Relaxed point defects in ZrN (Fm-3m)

Each is one defect in a periodic cell, named by the atoms that it adds and removes. Nearby atoms may have rearranged, and its site needn't be the most stable one. Unless it was free, the lattice is the bulk crystal's, which may come from another functional.

Zn in place of one Zr atom (N27ZnZr26), relaxed in r2SCAN:
54
Lattice="6.879 0 -6.879 -6.879 -6.879 0 0 6.879 -6.879" pbc="T T T"
N 0 0 -11.479
N 2.292 2.292 -11.466
Zr 4.581 2.298 -11.46
Zr 2.298 4.581 -11.46
N 4.587 4.587 -11.466
N 0 -2.296 -9.175
N -2.296 0 -9.175
N 2.296 0 -9.175
N 0 2.296 -9.175
Zr 2.298 2.298 -9.177
N 4.587 2.292 -9.171
N 2.292 4.587 -9.171
Zr 4.581 4.581 -9.177
Zr 0 0 -9.137
N 0 -4.6 -6.879
N -2.296 -2.296 -6.879
Zr 0 -2.258 -6.879
N 2.296 -2.296 -6.879
N -4.6 0 -6.879
Zr -2.258 0 -6.879
N 0 0 -6.879
Zr 2.258 0 -6.879
N 4.6 0 -6.879
N -2.296 2.296 -6.879
Zr 0 2.258 -6.879
N 2.296 2.296 -6.879
Zr 4.601 2.278 -6.879
N 0 4.6 -6.879
Zr 2.278 4.601 -6.879
Zr -4.581 -4.581 -4.581
N -2.292 -4.587 -4.587
Zr 0 -4.601 -4.601
N -4.587 -2.292 -4.587
Zr -2.298 -2.298 -4.581
N 0 -2.296 -4.583
Zr -4.601 0 -4.601
N -2.296 0 -4.583
Zr 0 0 -4.621
N 2.296 0 -4.583
Zr 4.601 0 -4.601
N 0 2.296 -4.583
Zr 0 4.601 -4.601
N -4.587 -4.587 -2.292
Zr -2.298 -4.581 -2.298
Zr -4.581 -2.298 -2.298
N -2.292 -2.292 -2.292
Zr 0 -2.278 -2.278
Zr -2.278 0 -2.278
N 0 0 -2.279
Zr 2.278 0 -2.278
Zr 0 2.278 -2.278
Zr -4.601 -4.601 0
Zr -2.278 -2.278 0
Zn 0 0 0

Zn in place of one N atom (N26ZnZr27), relaxed in r2SCAN:
54
Lattice="6.879 0 -6.879 -6.879 -6.879 0 0 6.879 -6.879" pbc="T T T"
Zr 0.003 0.003 -13.755
Zr 4.583 4.583 -13.755
N -0.025 -0.025 -11.465
Zn 2.293 2.293 -11.465
N 4.611 4.611 -11.465
Zr 6.874 4.591 -11.465
Zr 4.591 6.874 -11.465
N -0.003 -2.29 -9.169
Zr 2.293 -2.288 -9.167
N -2.29 -0.003 -9.169
Zr 0.003 0.003 -9.175
Zr 4.583 0.003 -9.175
Zr -2.288 2.293 -9.167
Zr 6.874 2.293 -9.167
Zr 0.003 4.583 -9.175
Zr 4.583 4.583 -9.175
Zr 2.293 6.874 -9.167
N 2.293 -0.025 -9.147
N -0.025 2.293 -9.147
N 4.611 2.293 -9.147
N 2.293 4.611 -9.147
Zr 2.293 2.293 -9.03
N -0.025 -4.586 -6.904
N -2.29 -2.29 -6.882
Zr 0.003 -2.296 -6.876
N 2.293 -2.268 -6.904
N -4.586 -0.025 -6.904
Zr -2.296 0.003 -6.876
N -0.003 -0.003 -6.882
Zr 2.293 -0.005 -6.884
N 4.589 -0.003 -6.882
N -2.268 2.293 -6.904
Zr -0.005 2.293 -6.884
Zr 4.591 2.293 -6.884
N -0.003 4.589 -6.882
Zr 2.293 4.591 -6.884
N 2.293 2.293 -6.829
N -2.344 -4.586 -4.586
Zr -0.142 -4.586 -4.586
N -4.586 -2.344 -4.586
Zr -2.288 -2.288 -4.586
N -0.025 -2.268 -4.586
Zr 2.293 -2.151 -4.586
Zr -4.586 -0.142 -4.586
N -2.268 -0.025 -4.586
Zr -0.005 -0.005 -4.586
N 2.293 0.05 -4.586
Zr -2.151 2.293 -4.586
N 0.05 2.293 -4.586
Zr 2.293 2.293 -4.586
N -4.586 -4.586 -2.344
N -2.29 -2.29 -2.29
N -0.003 -0.003 -2.29
Zr -4.586 -4.586 -0.142

W in place of one Zr atom (N27WZr26), relaxed in r2SCAN:
54
Lattice="6.879 0 -6.879 -6.879 -6.879 0 0 6.879 -6.879" pbc="T T T"
N 0 0 -11.47
N 2.291 2.291 -11.467
Zr 4.583 2.296 -11.462
Zr 2.296 4.583 -11.462
N 4.588 4.588 -11.467
N 0 -2.303 -9.182
N -2.303 0 -9.182
Zr 0 0 -9.152
N 2.303 0 -9.182
N 0 2.303 -9.182
Zr 2.296 2.296 -9.175
N 4.588 2.291 -9.17
N 2.291 4.588 -9.17
Zr 4.583 4.583 -9.175
N 0 -4.591 -6.879
N -2.303 -2.303 -6.879
Zr 0 -2.273 -6.879
N 2.303 -2.303 -6.879
N -4.591 0 -6.879
Zr -2.273 0 -6.879
N 0 0 -6.879
Zr 2.273 0 -6.879
N 4.591 0 -6.879
N -2.303 2.303 -6.879
Zr 0 2.273 -6.879
N 2.303 2.303 -6.879
Zr 4.61 2.269 -6.879
N 0 4.591 -6.879
Zr 2.269 4.61 -6.879
Zr -4.583 -4.583 -4.583
N -2.291 -4.588 -4.588
Zr 0 -4.61 -4.61
N -4.588 -2.291 -4.588
Zr -2.296 -2.296 -4.583
N 0 -2.303 -4.576
Zr -4.61 0 -4.61
N -2.303 0 -4.576
Zr 0 0 -4.606
N 2.303 0 -4.576
Zr 4.61 0 -4.61
N 0 2.303 -4.576
Zr 0 4.61 -4.61
N -4.588 -4.588 -2.291
Zr -2.296 -4.583 -2.296
Zr -4.583 -2.296 -2.296
N -2.291 -2.291 -2.291
Zr 0 -2.269 -2.269
Zr -2.269 0 -2.269
N 0 0 -2.288
Zr 2.269 0 -2.269
Zr 0 2.269 -2.269
Zr -4.61 -4.61 0
Zr -2.269 -2.269 0
W 0 0 0

W in place of one N atom (N26WZr27), relaxed in r2SCAN:
54
Lattice="6.879 0 -6.879 -6.879 -6.879 0 0 6.879 -6.879" pbc="T T T"
Zr 0.015 0.015 -13.743
Zr 4.571 4.571 -13.743
N -0.057 -0.057 -11.465
W 2.293 2.293 -11.465
N 4.643 4.643 -11.465
Zr 6.876 4.589 -11.465
Zr 4.589 6.876 -11.465
N -0.01 -2.283 -9.162
Zr 2.293 -2.29 -9.169
N -2.283 -0.01 -9.162
Zr 0.015 0.015 -9.187
Zr 4.571 0.015 -9.187
Zr -2.29 2.293 -9.169
Zr 6.876 2.293 -9.169
Zr 0.015 4.571 -9.187
Zr 4.571 4.571 -9.187
Zr 2.293 6.876 -9.169
N 2.293 -0.057 -9.115
N -0.057 2.293 -9.115
N 4.643 2.293 -9.115
N 2.293 4.643 -9.115
Zr 2.293 2.293 -9.021
N -0.057 -4.586 -6.936
N -2.283 -2.283 -6.889
Zr 0.015 -2.308 -6.864
N 2.293 -2.236 -6.936
N -4.586 -0.057 -6.936
Zr -2.308 0.015 -6.864
N -0.01 -0.01 -6.889
Zr 2.293 -0.003 -6.882
N 4.596 -0.01 -6.889
N -2.236 2.293 -6.936
Zr -0.003 2.293 -6.882
Zr 4.589 2.293 -6.882
N -0.01 4.596 -6.889
Zr 2.293 4.589 -6.882
N 2.293 2.293 -6.806
N -2.366 -4.586 -4.586
Zr -0.151 -4.586 -4.586
N -4.586 -2.366 -4.586
Zr -2.29 -2.29 -4.586
N -0.057 -2.236 -4.586
Zr 2.293 -2.142 -4.586
Zr -4.586 -0.151 -4.586
N -2.236 -0.057 -4.586
Zr -0.003 -0.003 -4.586
N 2.293 0.073 -4.586
Zr -2.142 2.293 -4.586
N 0.073 2.293 -4.586
Zr 2.293 2.293 -4.586
N -4.586 -4.586 -2.366
N -2.283 -2.283 -2.283
N -0.01 -0.01 -2.283
Zr -4.586 -4.586 -0.151

Nb in place of one Zr atom (N27NbZr26), relaxed in r2SCAN:
54
Lattice="6.879 0 -6.879 -6.879 -6.879 0 0 6.879 -6.879" pbc="T T T"
N 0 0 -11.457
N 2.294 2.294 -11.464
N 4.585 4.585 -11.464
N 0 -2.299 -9.178
N -2.299 0 -9.178
Zr 0 0 -9.169
N 2.299 0 -9.178
N 0 2.299 -9.178
Zr 2.293 2.293 -9.172
N 4.585 2.294 -9.173
N 2.294 4.585 -9.173
Zr 4.586 4.586 -9.172
N 0 -4.578 -6.879
N -2.299 -2.299 -6.879
Zr 0 -2.29 -6.879
N 2.299 -2.299 -6.879
N -4.578 0 -6.879
Zr -2.29 0 -6.879
N 0 0 -6.879
Zr 2.29 0 -6.879
N 4.578 0 -6.879
N -2.299 2.299 -6.879
Zr 0 2.29 -6.879
N 2.299 2.299 -6.879
Zr 4.605 2.274 -6.879
N 0 4.578 -6.879
Zr 2.274 4.605 -6.879
N -2.294 -4.585 -4.585
Zr 0 -4.605 -4.605
N -4.585 -2.294 -4.585
Zr -2.293 -2.293 -4.586
N 0 -2.299 -4.58
Zr 2.293 -2.293 -4.586
Zr -4.605 0 -4.605
N -2.299 0 -4.58
Zr 0 0 -4.589
N 2.299 0 -4.58
Zr 4.605 0 -4.605
Zr -2.293 2.293 -4.586
N 0 2.299 -4.58
Zr 2.293 2.293 -4.586
Zr 0 4.605 -4.605
N -4.585 -4.585 -2.294
Zr -2.293 -4.586 -2.293
Zr -4.586 -2.293 -2.293
N -2.294 -2.294 -2.294
Zr 0 -2.274 -2.274
Zr -2.274 0 -2.274
N 0 0 -2.301
Zr 2.274 0 -2.274
Zr 0 2.274 -2.274
Zr -4.605 -4.605 0
Zr -2.274 -2.274 0
Nb 0 0 0

Nb in place of one N atom (N26NbZr27), relaxed in r2SCAN:
54
Lattice="6.879 0 -6.879 -6.879 -6.879 0 0 6.879 -6.879" pbc="T T T"
Zr 0.017 0.017 -13.741
Zr 4.569 4.569 -13.741
N -0.055 -0.055 -11.465
Nb 2.293 2.293 -11.465
N 4.641 4.641 -11.465
Zr 6.87 4.595 -11.465
Zr 4.595 6.87 -11.465
N -0.007 -2.286 -9.165
Zr 2.293 -2.284 -9.163
N -2.286 -0.007 -9.165
Zr 0.017 0.017 -9.189
Zr 4.569 0.017 -9.189
Zr -2.284 2.293 -9.163
Zr 6.87 2.293 -9.163
Zr 0.017 4.569 -9.189
Zr 4.569 4.569 -9.189
Zr 2.293 6.87 -9.163
N 2.293 -0.055 -9.117
N -0.055 2.293 -9.117
N 4.641 2.293 -9.117
N 2.293 4.641 -9.117
Zr 2.293 2.293 -9.007
N -0.055 -4.586 -6.934
N -2.286 -2.286 -6.886
Zr 0.017 -2.31 -6.862
N 2.293 -2.238 -6.934
N -4.586 -0.055 -6.934
Zr -2.31 0.017 -6.862
N -0.007 -0.007 -6.886
Zr 2.293 -0.009 -6.888
N 4.593 -0.007 -6.886
N -2.238 2.293 -6.934
Zr -0.009 2.293 -6.888
Zr 4.595 2.293 -6.888
N -0.007 4.593 -6.886
Zr 2.293 4.595 -6.888
N 2.293 2.293 -6.808
N -2.364 -4.586 -4.586
Zr -0.165 -4.586 -4.586
N -4.586 -2.364 -4.586
Zr -2.284 -2.284 -4.586
N -0.055 -2.238 -4.586
Zr 2.293 -2.128 -4.586
Zr -4.586 -0.165 -4.586
N -2.238 -0.055 -4.586
Zr -0.009 -0.009 -4.586
N 2.293 0.071 -4.586
Zr -2.128 2.293 -4.586
N 0.071 2.293 -4.586
Zr 2.293 2.293 -4.586
N -4.586 -4.586 -2.364
N -2.286 -2.286 -2.286
N -0.007 -0.007 -2.286
Zr -4.586 -4.586 -0.165

Ca in place of one Zr atom (CaN27Zr26), relaxed in r2SCAN:
54
Lattice="6.879 0 -6.879 -6.879 -6.879 0 0 6.879 -6.879" pbc="T T T"
N 2.293 2.293 -11.465
Zr 4.582 2.297 -11.461
Zr 2.297 4.582 -11.461
N 4.586 4.586 -11.465
N 0 0 -11.401
N 0 -2.293 -9.172
N -2.293 0 -9.172
N 2.293 0 -9.172
N 0 2.293 -9.172
Zr 2.297 2.297 -9.176
N 4.586 2.293 -9.172
N 2.293 4.586 -9.172
Zr 4.582 4.582 -9.176
Zr 0 0 -9.145
N 0 -4.522 -6.879
N -2.293 -2.293 -6.879
Zr 0 -2.266 -6.879
N 2.293 -2.293 -6.879
N -4.522 0 -6.879
Zr -2.266 0 -6.879
N 0 0 -6.879
Zr 2.266 0 -6.879
N 4.522 0 -6.879
N -2.293 2.293 -6.879
Zr 0 2.266 -6.879
N 2.293 2.293 -6.879
Zr 4.588 2.291 -6.879
N 0 4.522 -6.879
Zr 2.291 4.588 -6.879
Zr -4.582 -4.582 -4.582
N -2.293 -4.586 -4.586
Zr 0 -4.588 -4.588
N -4.586 -2.293 -4.586
Zr -2.297 -2.297 -4.582
N 0 -2.293 -4.587
Zr -4.588 0 -4.588
N -2.293 0 -4.587
Zr 0 0 -4.613
N 2.293 0 -4.587
Zr 4.588 0 -4.588
N 0 2.293 -4.587
Zr 0 4.588 -4.588
N 0 0 -2.357
N -4.586 -4.586 -2.293
Zr -2.297 -4.582 -2.297
Zr -4.582 -2.297 -2.297
N -2.293 -2.293 -2.293
Zr 0 -2.291 -2.291
Zr -2.291 0 -2.291
Zr 2.291 0 -2.291
Zr 0 2.291 -2.291
Zr -4.588 -4.588 0
Zr -2.291 -2.291 0
Ca 0 0 0

Ca in place of one N atom (CaN26Zr27), relaxed in r2SCAN:
54
Lattice="6.879 0 -6.879 -6.879 -6.879 0 0 6.879 -6.879" pbc="T T T"
Zr 0.019 0.019 -13.739
Zr 4.567 4.567 -13.739
N -0.039 -0.039 -11.465
Ca 2.293 2.293 -11.465
N 4.625 4.625 -11.465
Zr 6.862 4.603 -11.465
Zr 4.603 6.862 -11.465
N -0.01 -2.283 -9.162
Zr 2.293 -2.276 -9.155
N -2.283 -0.01 -9.162
Zr 0.019 0.019 -9.191
Zr 4.567 0.019 -9.191
Zr -2.276 2.293 -9.155
Zr 6.862 2.293 -9.155
Zr 0.019 4.567 -9.191
Zr 4.567 4.567 -9.191
Zr 2.293 6.862 -9.155
N 2.293 -0.039 -9.133
N -0.039 2.293 -9.133
N 4.625 2.293 -9.133
N 2.293 4.625 -9.133
Zr 2.293 2.293 -8.942
N -0.039 -4.586 -6.918
N -2.283 -2.283 -6.889
Zr 0.019 -2.312 -6.86
N 2.293 -2.254 -6.918
N -4.586 -0.039 -6.918
Zr -2.312 0.019 -6.86
N -0.01 -0.01 -6.889
Zr 2.293 -0.017 -6.896
N 4.596 -0.01 -6.889
N -2.254 2.293 -6.918
Zr -0.017 2.293 -6.896
Zr 4.603 2.293 -6.896
N -0.01 4.596 -6.889
Zr 2.293 4.603 -6.896
N 2.293 2.293 -6.816
N -2.356 -4.586 -4.586
Zr -0.23 -4.586 -4.586
N -4.586 -2.356 -4.586
Zr -2.276 -2.276 -4.586
N -0.039 -2.254 -4.586
Zr 2.293 -2.063 -4.586
Zr -4.586 -0.23 -4.586
N -2.254 -0.039 -4.586
Zr -0.017 -0.017 -4.586
N 2.293 0.063 -4.586
Zr -2.063 2.293 -4.586
N 0.063 2.293 -4.586
Zr 2.293 2.293 -4.586
N -4.586 -4.586 -2.356
N -2.283 -2.283 -2.283
N -0.01 -0.01 -2.283
Zr -4.586 -4.586 -0.23

Y in place of one Zr atom (N27YZr26), relaxed in r2SCAN:
54
Lattice="6.879 0 -6.879 -6.879 -6.879 0 0 6.879 -6.879" pbc="T T T"
N 2.292 2.292 -11.466
Zr 4.582 2.297 -11.461
Zr 2.297 4.582 -11.461
N 4.587 4.587 -11.466
N 0 0 -11.413
N 0 -2.288 -9.167
N -2.288 0 -9.167
Zr 0 0 -9.162
N 2.288 0 -9.167
N 0 2.288 -9.167
Zr 2.297 2.297 -9.176
N 4.587 2.292 -9.171
N 2.292 4.587 -9.171
Zr 4.582 4.582 -9.176
N 0 -4.534 -6.879
N -2.288 -2.288 -6.879
Zr 0 -2.282 -6.879
N 2.288 -2.288 -6.879
N -4.534 0 -6.879
Zr -2.282 0 -6.879
N 0 0 -6.879
Zr 2.282 0 -6.879
N 4.534 0 -6.879
N -2.288 2.288 -6.879
Zr 0 2.282 -6.879
N 2.288 2.288 -6.879
Zr 4.574 2.305 -6.879
N 0 4.534 -6.879
Zr 2.305 4.574 -6.879
Zr -4.582 -4.582 -4.582
N -2.292 -4.587 -4.587
Zr 0 -4.574 -4.574
N -4.587 -2.292 -4.587
Zr -2.297 -2.297 -4.582
N 0 -2.288 -4.591
Zr -4.574 0 -4.574
N -2.288 0 -4.591
Zr 0 0 -4.597
N 2.288 0 -4.591
Zr 4.574 0 -4.574
N 0 2.288 -4.591
Zr 0 4.574 -4.574
N -4.587 -4.587 -2.292
Zr -2.297 -4.582 -2.297
Zr -4.582 -2.297 -2.297
N -2.292 -2.292 -2.292
Zr 0 -2.305 -2.305
Zr -2.305 0 -2.305
N 0 0 -2.345
Zr 2.305 0 -2.305
Zr 0 2.305 -2.305
Zr -4.574 -4.574 0
Zr -2.305 -2.305 0
Y 0 0 0

Y in place of one N atom (N26YZr27, net moment 3.1 μB), relaxed in r2SCAN:
54
Lattice="6.879 0 -6.879 -6.879 -6.879 0 0 6.879 -6.879" pbc="T T T"
Zr 0.012 0.012 -13.746
Zr 4.574 4.574 -13.746
N -0.035 -0.035 -11.465
Y 2.293 2.293 -11.465
N 4.621 4.621 -11.465
Zr 6.863 4.602 -11.465
Zr 4.602 6.863 -11.465
N -0.008 -2.285 -9.164
Zr 2.293 -2.277 -9.156
N -2.285 -0.008 -9.164
Zr 0.012 0.012 -9.184
Zr 4.574 0.012 -9.184
Zr -2.277 2.293 -9.156
Zr 6.863 2.293 -9.156
Zr 0.012 4.574 -9.184
Zr 4.574 4.574 -9.184
Zr 2.293 6.863 -9.156
N 2.293 -0.035 -9.137
N -0.035 2.293 -9.137
N 4.621 2.293 -9.137
N 2.293 4.621 -9.137
Zr 2.293 2.293 -8.922
N -0.035 -4.586 -6.914
N -2.285 -2.285 -6.887
Zr 0.012 -2.305 -6.867
N 2.293 -2.258 -6.914
N -4.586 -0.035 -6.914
Zr -2.305 0.012 -6.867
N -0.008 -0.008 -6.887
Zr 2.293 -0.016 -6.895
N 4.594 -0.008 -6.887
N -2.258 2.293 -6.914
Zr -0.016 2.293 -6.895
Zr 4.602 2.293 -6.895
N -0.008 4.594 -6.887
Zr 2.293 4.602 -6.895
N 2.293 2.293 -6.796
N -2.376 -4.586 -4.586
Zr -0.25 -4.586 -4.586
N -4.586 -2.376 -4.586
Zr -2.277 -2.277 -4.586
N -0.035 -2.258 -4.586
Zr 2.293 -2.043 -4.586
Zr -4.586 -0.25 -4.586
N -2.258 -0.035 -4.586
Zr -0.016 -0.016 -4.586
N 2.293 0.083 -4.586
Zr -2.043 2.293 -4.586
N 0.083 2.293 -4.586
Zr 2.293 2.293 -4.586
N -4.586 -4.586 -2.376
N -2.285 -2.285 -2.285
N -0.008 -0.008 -2.285
Zr -4.586 -4.586 -0.25

Pt in place of one Zr atom (N27PtZr26), relaxed in r2SCAN:
54
Lattice="6.879 0 -6.879 -6.879 -6.879 0 0 6.879 -6.879" pbc="T T T"
N 2.29 2.29 -11.468
Zr 4.577 2.302 -11.456
Zr 2.302 4.577 -11.456
N 4.589 4.589 -11.468
N 0 0 -11.285
N 0 -2.307 -9.186
N -2.307 0 -9.186
N 2.307 0 -9.186
N 0 2.307 -9.186
Zr 2.302 2.302 -9.181
N 4.589 2.29 -9.169
N 2.29 4.589 -9.169
Zr 4.577 4.577 -9.181
Zr 0 0 -9.094
N 0 -4.406 -6.879
N -2.307 -2.307 -6.879
N 2.307 -2.307 -6.879
Zr 0 -2.215 -6.879
N -4.406 0 -6.879
Zr -2.215 0 -6.879
N 0 0 -6.879
Zr 2.215 0 -6.879
N 4.406 0 -6.879
Zr 0 2.215 -6.879
N -2.307 2.307 -6.879
N 2.307 2.307 -6.879
Zr 4.628 2.251 -6.879
N 0 4.406 -6.879
Zr 2.251 4.628 -6.879
Zr 0 0 -4.664
Zr -4.577 -4.577 -4.577
N -2.29 -4.589 -4.589
Zr 0 -4.628 -4.628
N -4.589 -2.29 -4.589
Zr -2.302 -2.302 -4.577
N 0 -2.307 -4.572
Zr -4.628 0 -4.628
N -2.307 0 -4.572
N 2.307 0 -4.572
Zr 4.628 0 -4.628
N 0 2.307 -4.572
Zr 0 4.628 -4.628
N 0 0 -2.473
N -4.589 -4.589 -2.29
Zr -2.302 -4.577 -2.302
Zr -4.577 -2.302 -2.302
N -2.29 -2.29 -2.29
Zr 0 -2.251 -2.251
Zr -2.251 0 -2.251
Zr 2.251 0 -2.251
Zr 0 2.251 -2.251
Zr -4.628 -4.628 0
Zr -2.251 -2.251 0
Pt 0 0 0

Pt in place of one N atom (N26PtZr27), relaxed in r2SCAN:
54
Lattice="6.879 0 -6.879 -6.879 -6.879 0 0 6.879 -6.879" pbc="T T T"
Zr 0.008 0.008 -13.75
Zr 4.578 4.578 -13.75
N -0.027 -0.027 -11.465
Pt 2.293 2.293 -11.465
N 4.613 4.613 -11.465
Zr 6.868 4.597 -11.465
Zr 4.597 6.868 -11.465
N -0.006 -2.287 -9.166
Zr 2.293 -2.282 -9.161
N -2.287 -0.006 -9.166
Zr 0.008 0.008 -9.18
Zr 4.578 0.008 -9.18
Zr -2.282 2.293 -9.161
Zr 6.868 2.293 -9.161
Zr 0.008 4.578 -9.18
Zr 4.578 4.578 -9.18
Zr 2.293 6.868 -9.161
N 2.293 -0.027 -9.145
N -0.027 2.293 -9.145
N 4.613 2.293 -9.145
N 2.293 4.613 -9.145
Zr 2.293 2.293 -8.974
N -0.027 -4.586 -6.906
N -2.287 -2.287 -6.885
Zr 0.008 -2.301 -6.871
N 2.293 -2.266 -6.906
N -4.586 -0.027 -6.906
Zr -2.301 0.008 -6.871
N -0.006 -0.006 -6.885
Zr 2.293 -0.011 -6.89
N 4.592 -0.006 -6.885
N -2.266 2.293 -6.906
Zr -0.011 2.293 -6.89
Zr 4.597 2.293 -6.89
N -0.006 4.592 -6.885
Zr 2.293 4.597 -6.89
N 2.293 2.293 -6.811
N -2.361 -4.586 -4.586
Zr -0.198 -4.586 -4.586
N -4.586 -2.361 -4.586
Zr -2.282 -2.282 -4.586
N -0.027 -2.266 -4.586
Zr 2.293 -2.095 -4.586
Zr -4.586 -0.198 -4.586
N -2.266 -0.027 -4.586
Zr -0.011 -0.011 -4.586
N 2.293 0.068 -4.586
Zr -2.095 2.293 -4.586
N 0.068 2.293 -4.586
Zr 2.293 2.293 -4.586
N -4.586 -4.586 -2.361
N -2.287 -2.287 -2.287
N -0.006 -0.006 -2.287
Zr -4.586 -4.586 -0.198

Ge in place of one Zr atom (GeN27Zr26), relaxed in r2SCAN:
54
Lattice="6.879 0 -6.879 -6.879 -6.879 0 0 6.879 -6.879" pbc="T T T"
N 2.29 2.29 -11.468
Zr 4.579 2.3 -11.458
Zr 2.3 4.579 -11.458
N 4.589 4.589 -11.468
N 0 0 -11.445
N 0 -2.292 -9.171
N -2.292 0 -9.171
N 2.292 0 -9.171
N 0 2.292 -9.171
Zr 2.3 2.3 -9.179
N 4.589 2.29 -9.169
N 2.29 4.589 -9.169
Zr 4.579 4.579 -9.179
Zr 0 0 -9.132
N 0 -4.566 -6.879
N -2.292 -2.292 -6.879
Zr 0 -2.253 -6.879
N 2.292 -2.292 -6.879
N -4.566 0 -6.879
Zr -2.253 0 -6.879
N 0 0 -6.879
Zr 2.253 0 -6.879
N 4.566 0 -6.879
N -2.292 2.292 -6.879
Zr 0 2.253 -6.879
N 2.292 2.292 -6.879
Zr 4.587 2.292 -6.879
N 0 4.566 -6.879
Zr 2.292 4.587 -6.879
Zr -4.579 -4.579 -4.579
N -2.29 -4.589 -4.589
Zr 0 -4.587 -4.587
N -4.589 -2.29 -4.589
Zr -2.3 -2.3 -4.579
N 0 -2.292 -4.587
Zr -4.587 0 -4.587
N -2.292 0 -4.587
Zr 0 0 -4.626
N 2.292 0 -4.587
Zr 4.587 0 -4.587
N 0 2.292 -4.587
Zr 0 4.587 -4.587
N -4.589 -4.589 -2.29
Zr -2.3 -4.579 -2.3
Zr -4.579 -2.3 -2.3
N -2.29 -2.29 -2.29
Zr 0 -2.292 -2.292
Zr -2.292 0 -2.292
N 0 0 -2.313
Zr 2.292 0 -2.292
Zr 0 2.292 -2.292
Zr -4.587 -4.587 0
Zr -2.292 -2.292 0
Ge 0 0 0

Ge in place of one N atom (GeN26Zr27), relaxed in r2SCAN:
54
Lattice="6.879 0 -6.879 -6.879 -6.879 0 0 6.879 -6.879" pbc="T T T"
Zr 0.002 0.002 -13.756
Zr 4.584 4.584 -13.756
N -0.023 -0.023 -11.465
Ge 2.293 2.293 -11.465
N 4.609 4.609 -11.465
N 0 -2.293 -9.172
N -2.293 0 -9.172
Zr 0.002 0.002 -9.174
Zr 4.584 0.002 -9.174
Zr 0.002 4.584 -9.174
Zr 4.584 4.584 -9.174
N 2.293 -0.023 -9.149
N -0.023 2.293 -9.149
N 4.609 2.293 -9.149
N 2.293 4.609 -9.149
Zr 2.293 2.293 -9.008
N -0.023 -4.586 -6.902
N -2.293 -2.293 -6.879
Zr 0.002 -2.295 -6.877
N 2.293 -2.27 -6.902
N -4.586 -0.023 -6.902
Zr -2.295 0.002 -6.877
N 0 0 -6.879
Zr 2.293 0 -6.879
N 4.586 0 -6.879
N -2.27 2.293 -6.902
Zr 0 2.293 -6.879
Zr 4.586 2.293 -6.879
N 0 4.586 -6.879
Zr 2.293 4.586 -6.879
N 2.293 2.293 -6.821
N -2.351 -4.586 -4.586
Zr -0.164 -4.586 -4.586
N -4.586 -2.351 -4.586
Zr -2.293 -2.293 -4.586
N -0.023 -2.27 -4.586
Zr 2.293 -2.129 -4.586
Zr -4.586 -0.164 -4.586
N -2.27 -0.023 -4.586
Zr 0 0 -4.586
Zr 4.586 0 -4.586
N 2.293 0.058 -4.586
Zr -2.129 2.293 -4.586
N 0.058 2.293 -4.586
Zr 2.293 2.293 -4.586
Zr 0 4.586 -4.586
N -4.586 -4.586 -2.351
Zr -2.293 -4.586 -2.293
Zr -4.586 -2.293 -2.293
N -2.293 -2.293 -2.293
N 0 0 -2.293
Zr 2.293 0 -2.293
Zr 0 2.293 -2.293
Zr -4.586 -4.586 -0.164
